Relaxed crystal structures

PrAuAs2 (Cmce), relaxed in r2SCAN:
{"group": "Cmce", "cell": {"a": 5.818, "b": 5.825, "c": 20.873}, "sites": [["Pr", "8f", 0, 0.2332, 0.1177], ["Au", "8e", 0.25, 0.4709, 0.25], ["As", "8d", 0.2845, 0, 0], ["As", "8f", 0, 0.235, 0.3386]]}

K5AuAs2 (P63/mmc), relaxed in r2SCAN:
{"group": "P6_3/mmc", "cell": {"a": 5.72, "c": 19.301}, "sites": [["Au", "2c", "1/3", "2/3", 0.25], ["As", "4f", "1/3", "2/3", 0.1212], ["K", "4f", "1/3", "2/3", 0.9507], ["K", "4e", 0, 0, 0.1477], ["K", "2d", "1/3", "2/3", 0.75]]}

K2AuAlAs2 (Ibam), relaxed in r2SCAN:
{"group": "Ibam", "cell": {"a": 6.899, "b": 14.902, "c": 6.43}, "sites": [["K", "8j", 0.2403, 0.327, 0], ["Al", "4a", 0, 0, 0.25], ["Au", "4d", 0.5, 0, 0], ["As", "8j", 0.1985, 0.0924, 0]]}

Cs2AuAlAs2 (P42/m), relaxed in r2SCAN:
{"group": "P4_2/m", "cell": {"a": 7.706, "c": 6.671}, "sites": [["Cs", "4j", 0.6252, 0.224, 0], ["Al", "2e", 0, 0, 0.25], ["Au", "2c", 0, 0.5, 0], ["As", "4j", 0.1322, 0.2062, 0]]}

Rb2AuAlAs2 (P42/m), relaxed in r2SCAN:
{"group": "P4_2/m", "cell": {"a": 7.49, "c": 6.543}, "sites": [["Rb", "4j", 0.6308, 0.2198, 0], ["Al", "2e", 0, 0, 0.25], ["Au", "2c", 0, 0.5, 0], ["As", "4j", 0.1505, 0.2062, 0]]}

K2AuAlAs2 (P42/m), relaxed in r2SCAN:
{"group": "P4_2/m", "cell": {"a": 7.291, "c": 6.398}, "sites": [["K", "4j", 0.6357, 0.2215, 0], ["Al", "2e", 0, 0, 0.25], ["Au", "2c", 0, 0.5, 0], ["As", "4j", 0.1679, 0.2061, 0]]}

K2AuAlAs2 (Pmma), relaxed in r2SCAN:
{"group": "Pmma", "cell": {"a": 10.294, "b": 4.299, "c": 7.485}, "sites": [["K", "2a", 0, 0, 0], ["K", "2d", 0, 0.5, 0.5], ["Al", "2e", 0.25, 0, 0.3418], ["As", "2e", 0.25, 0, 0.6579], ["Au", "2f", 0.25, 0.5, 0.832], ["As", "2f", 0.25, 0.5, 0.1726]]}

K2AuAlAs2 (Ibam), relaxed in r2SCAN:
{"group": "Ibam", "cell": {"a": 6.115, "b": 15.684, "c": 6.216}, "sites": [["K", "8j", 0.2138, 0.3274, 0], ["Al", "4a", 0, 0, 0.25], ["Au", "4b", 0.5, 0, 0.25], ["As", "8j", 0.21, 0.0971, 0]]}
